Relaxed surfaces of Ti9N8B2 (R-3m)

Miller indices refer to the conventional cell with roughly a = 3.0 Å, c = 68.4 Å. A slab's termination, or an adsorbate's site, needn't be the most stable one. Unless it was free, the lattice is the bulk crystal's, which may come from another functional.

A (1 0 -1 19) slab (10 B, 40 N and 45 Ti atoms), relaxed in r2SCAN:
95
Lattice="2.9923 0 0 -1.4962 28.1453 0 0 0 23.7769" pbc="T T F"
B 0 9.188 7.387
N 0 2.942 7.577
N 0 5.917 7.56
N 1.496 19.118 7.645
N 1.496 22.112 7.644
N 1.496 25.104 7.614
N 1.496 28.099 7.593
Ti 1.496 1.448 7.75
Ti 1.496 4.45 7.73
Ti 1.496 7.421 7.667
N 1.496 13.161 7.698
N 1.496 16.114 7.714
B 1.496 9.817 7.83
Ti 0 17.643 7.838
Ti 0 20.609 7.816
Ti 0 23.61 7.793
Ti 0 26.601 7.773
Ti 0 11.647 7.868
Ti 0 14.607 7.87
B 1.496 10.751 9.43
Ti 0 2.952 9.743
N 1.496 4.472 9.727
Ti 0 5.984 9.706
N 1.496 7.459 9.709
Ti 0 8.977 9.709
N 1.496 1.465 9.752
N 0 14.653 9.826
N 0 17.634 9.844
Ti 1.496 19.118 9.815
N 0 20.633 9.815
Ti 1.496 22.134 9.809
N 0 23.624 9.794
Ti 1.496 25.118 9.78
N 0 26.618 9.773
Ti 1.496 28.121 9.759
Ti 1.496 13.09 9.899
Ti 1.496 16.172 9.876
B 0 11.321 10.105
B 0 12.278 11.558
Ti 1.496 4.476 11.844
N 0 5.973 11.825
Ti 1.496 7.466 11.819
N 0 8.955 11.81
Ti 1.496 10.49 11.793
Ti 1.496 1.488 11.866
N 0 2.979 11.857
Ti 0 20.647 11.933
N 1.496 22.144 11.919
Ti 0 23.635 11.911
N 1.496 25.135 11.9
Ti 0 26.634 11.888
N 1.496 28.133 11.877
Ti 0 14.633 11.984
N 1.496 16.168 11.967
Ti 0 17.657 11.958
N 1.496 19.15 11.952
B 1.496 12.845 12.219
B 1.496 13.802 13.672
N 1.496 7.489 13.933
Ti 0 8.951 13.901
Ti 0 12.033 13.878
Ti 0 0.005 13.997
N 1.496 1.499 13.982
Ti 0 2.989 13.968
N 1.496 4.49 13.962
Ti 0 6.005 13.962
N 1.496 10.47 13.951
N 0 20.651 14.05
Ti 1.496 22.171 14.034
N 0 23.658 14.025
Ti 1.496 25.147 14.018
N 0 26.65 14.004
Ti 1.496 16.146 14.068
N 0 17.664 14.068
Ti 1.496 19.139 14.071
B 0 14.372 14.347
Ti 1.496 7.48 15.939
Ti 1.496 10.516 15.907
Ti 1.496 13.476 15.909
B 0 15.306 15.947
Ti 1.496 1.513 15.984
Ti 1.496 4.514 15.961
Ti 0 20.673 16.047
Ti 0 23.675 16.027
Ti 0 26.667 16.004
N 0 3.011 16.133
N 0 6.005 16.132
N 0 9.009 16.063
N 0 11.962 16.079
Ti 0 17.702 16.11
N 0 0.019 16.163
N 1.496 19.206 16.217
N 1.496 22.181 16.2
N 1.496 25.17 16.184
B 1.496 15.935 16.39

A (1 0 -1 16) slab (10 B, 40 N and 45 Ti atoms), relaxed in r2SCAN with the first 35 atoms held:
95
Lattice="2.9923 0 0 0 26.7172 0 0 0 25.8741" pbc="T T F"
N 0 24.805 10.943
Ti 1.496 26.288 11.056
N 0 1.047 11.173
B 0 4.388 11.172
Ti 1.496 2.577 11.257
Ti 0 6.713 11.785
B 1.496 4.902 11.871
N 1.496 8.243 11.87
Ti 0 9.719 11.987
N 1.496 11.202 12.1
Ti 0 12.705 12.201
N 1.496 14.2 12.307
Ti 0 15.687 12.417
N 1.496 17.179 12.525
Ti 0 18.674 12.63
N 1.496 20.169 12.736
Ti 0 21.661 12.844
N 1.496 23.148 12.954
Ti 0 24.643 13.059
N 1.496 26.146 13.161
Ti 0 0.912 13.274
N 1.496 2.387 13.391
B 1.496 5.729 13.39
Ti 0 3.918 13.475
Ti 1.496 8.054 14.003
B 0 6.243 14.089
N 0 9.584 14.088
Ti 1.496 11.06 14.205
N 0 12.543 14.318
Ti 1.496 14.045 14.419
N 0 15.54 14.525
Ti 1.496 17.028 14.635
N 0 18.519 14.743
Ti 1.496 20.014 14.848
N 0 21.51 14.954
N 1.496 5.605 7.385
Ti 0 4.24 7.482
N 1.496 8.565 7.627
Ti 0 7.078 7.684
N 1.496 11.538 7.819
Ti 0 10.037 7.886
N 1.496 14.508 8.038
Ti 0 13.015 8.101
N 1.496 17.492 8.249
Ti 0 15.99 8.311
Ti 0 18.965 8.525
N 1.496 20.471 8.461
Ti 0 21.946 8.736
N 1.496 23.445 8.679
B 1.496 3.016 8.889
N 1.496 26.427 8.895
Ti 0 24.93 8.951
Ti 0 1.142 9.133
B 0 3.516 9.628
Ti 1.496 5.341 9.585
N 0 6.918 9.65
Ti 1.496 8.413 9.791
N 0 9.877 9.883
Ti 1.496 11.359 9.985
N 0 12.865 10.088
Ti 1.496 14.359 10.204
N 0 15.843 10.309
Ti 1.496 17.328 10.412
N 0 18.826 10.519
Ti 1.496 20.326 10.624
N 0 21.81 10.734
Ti 1.496 23.292 10.842
Ti 1.496 22.986 15.057
N 0 24.481 15.17
Ti 1.496 25.988 15.281
N 0 0.747 15.374
Ti 1.496 2.204 15.477
N 0 3.705 15.612
B 0 7.072 15.618
Ti 1.496 5.257 15.665
B 1.496 7.575 16.347
Ti 0 9.495 16.252
N 1.496 10.975 16.317
Ti 0 12.44 16.313
Ti 0 15.405 16.521
N 1.496 13.91 16.584
Ti 0 18.382 16.737
N 1.496 16.881 16.796
Ti 0 21.36 16.949
N 1.496 19.856 17.011
N 1.496 22.835 17.223
Ti 0 24.33 17.161
Ti 0 0.576 17.377
N 1.496 25.802 17.444
N 1.496 2.052 17.635
Ti 0 3.551 17.583
Ti 0 6.392 17.804
N 1.496 4.979 17.879
B 1.496 8.36 17.968
B 0 8.597 18.385
